Relaxed crystal structures

Be2GeO4 (R-3), relaxed in r2SCAN+rVV10:
{"group": "R-3", "cell": {"a": 12.725, "c": 8.421}, "sites": [["Ge", "18f", 0.1946, 0.9815, 0.7501], ["Be", "18f", 0.1939, 0.9851, 0.4156], ["Be", "18f", 0.1937, 0.9797, 0.085], ["O", "18f", 0.2059, 0.1247, 0.7499], ["O", "18f", 0.341, 0.0021, 0.7501], ["O", "18f", 0.1188, 0.9049, 0.9249], ["O", "18f", 0.12, 0.91, 0.5743]]}

LiAlGeO4 (R3), relaxed in r2SCAN+rVV10:
{"group": "R3", "cell": {"a": 13.729, "c": 9.154}, "sites": [["Li", "9b", 0.1886, 0.9792, 0.75], ["Li", "9b", 0.8117, 0.0207, 0.2485], ["Al", "9b", 0.1954, 0.984, 0.4171], ["Ge", "9b", 0.8037, 0.0161, 0.5828], ["Ge", "9b", 0.1966, 0.9816, 0.082], ["Al", "9b", 0.804, 0.0184, 0.9178], ["O", "9b", 0.2056, 0.1295, 0.7487], ["O", "9b", 0.7951, 0.8708, 0.2493], ["O", "9b", 0.3384, 0.0016, 0.7483], ["O", "9b", 0.6623, 0.9984, 0.2504], ["O", "9b", 0.1176, 0.9028, 0.9324], ["O", "9b", 0.8833, 0.098, 0.0676], ["O", "9b", 0.1185, 0.906, 0.5683], ["O", "9b", 0.8801, 0.0938, 0.4319]]}

LiGeBO4 (I-4), relaxed in r2SCAN+rVV10:
{"group": "I-4", "cell": {"a": 4.478, "c": 6.884}, "sites": [["Li", "2b", 0, 0, 0.5], ["B", "2c", 0, 0.5, 0.25], ["Ge", "2a", 0, 0, 0], ["O", "8g", 0.173, 0.2871, 0.1323]]}

NaAlGeO4 (P63), relaxed in r2SCAN+rVV10:
{"group": "P6_3", "cell": {"a": 9.968, "c": 8.488}, "sites": [["Na", "2a", 0, 0, 0.995], ["Na", "6c", 0.4424, 1.0046, 0.9879], ["Al", "2b", "2/3", "1/3", 0.192], ["Ge", "2b", "2/3", "1/3", 0.7849], ["Ge", "6c", 0.3257, 0.077, 0.3053], ["Al", "6c", 0.3264, 0.0777, 0.6718], ["O", "2b", "2/3", "1/3", 0.9884], ["O", "6c", 0.2926, -0.0149, 0.4882], ["O", "6c", 0.5217, 0.1538, 0.7182], ["O", "6c", 0.521, 0.1542, 0.261], ["O", "6c", 0.2676, 0.2149, 0.3192], ["O", "6c", 0.2695, 0.217, 0.6567]]}

NaGeBO4 (R3c), relaxed in r2SCAN+rVV10:
{"group": "R3c", "cell": {"a": 11.843, "c": 14.297}, "sites": [["Na", "18b", 0.8915, 0.777, 0.9483], ["B", "18b", -0.0037, 0.2475, 0.26], ["Ge", "18b", 0.7564, -0.006, 0.2579], ["O", "18b", 0.9223, 0.1046, 0.2582], ["O", "18b", 1.001, 0.7152, 0.86], ["O", "18b", 0.7928, 0.1702, 0.0531], ["O", "18b", 0.2737, 0.9826, 0.8756]]}

LiGeBO4 (P63), relaxed in r2SCAN+rVV10:
{"group": "P6_3", "cell": {"a": 11.663, "c": 4.754}, "sites": [["Li", "6c", 0.1735, 0.3499, 0.25], ["B", "6c", 0.3272, 0.4143, 0.7379], ["Ge", "6c", 0.0795, 0.424, 0.7385], ["O", "6c", 0.1917, 0.3725, 0.6365], ["O", "6c", 0.1426, 0.5896, 0.6741], ["O", "6c", 0.0415, 0.3718, 0.091], ["O", "6c", 0.3195, 0.3832, 0.0422]]}

LiGeBO4 (R-3), relaxed in r2SCAN+rVV10:
{"group": "R-3", "cell": {"a": 13.056, "c": 8.396}, "sites": [["Li", "18f", 0.2432, 0.4058, 0.1981], ["Ge", "18f", -0.0105, 0.1902, 0.1446], ["B", "18f", 0.2166, 0.2016, 0.2129], ["O", "18f", 0.8913, 0.105, 0.3141], ["O", "18f", 0.9807, 0.3199, 0.1196], ["O", "18f", 0.1239, 0.231, 0.2479], ["O", "18f", 0.058, 0.1976, 0.9445]]}

LiSiBO4 (R-3), relaxed in r2SCAN+rVV10:
{"group": "R-3", "cell": {"a": 12.647, "c": 14.154}, "sites": [["Li", "18f", 0.1819, 0.3666, 0.0118], ["Si", "18f", -0.0036, 0.2156, 0.1074], ["B", "18f", 0.2239, 0.2239, 0.1025], ["O", "18f", 0.9071, 0.0705, 0.1091], ["O", "18f", 0.9513, 0.2832, 0.1774], ["O", "18f", 0.1403, 0.2675, 0.1285], ["O", "18f", -0.004, 0.2662, 0.9997]]}

MgBe3Ge2O8 (P3), relaxed in r2SCAN+rVV10:
{"group": "P3", "cell": {"a": 11.867, "c": 4.813}, "sites": [["Be", "3d", 0.1844, 0.3712, 0.26], ["Mg", "3d", 0.7806, 0.5727, 0.7755], ["Be", "3d", 0.3271, 0.4157, 0.7491], ["Be", "3d", 0.6657, 0.5927, 0.2491], ["Ge", "3d", 0.0917, 0.4278, 0.7496], ["Ge", "3d", 0.9313, 0.5861, 0.2505], ["O", "3d", 0.1886, 0.3718, 0.5828], ["O", "3d", 0.8119, 0.6251, 0.1512], ["O", "3d", 0.1537, 0.5891, 0.7125], ["O", "3d", 0.881, 0.4315, 0.1238], ["O", "3d", 0.0699, 0.37, 0.1007], ["O", "3d", 0.9416, 0.607, 0.6112], ["O", "3d", 0.295, 0.3719, 0.0879], ["O", "3d", 0.664, 0.6051, 0.5791]]}

LiAlGeO4 (P6422), relaxed in r2SCAN+rVV10:
{"group": "P6_422", "cell": {"a": 5.412, "c": 11.411}, "sites": [["Li", "3b", 0, 0, 0.5], ["Ge", "3c", 0.5, 0, 0], ["Al", "3d", 0.5, 0, 0.5], ["O", "12k", 0.388, 0.1872, 0.088]]}
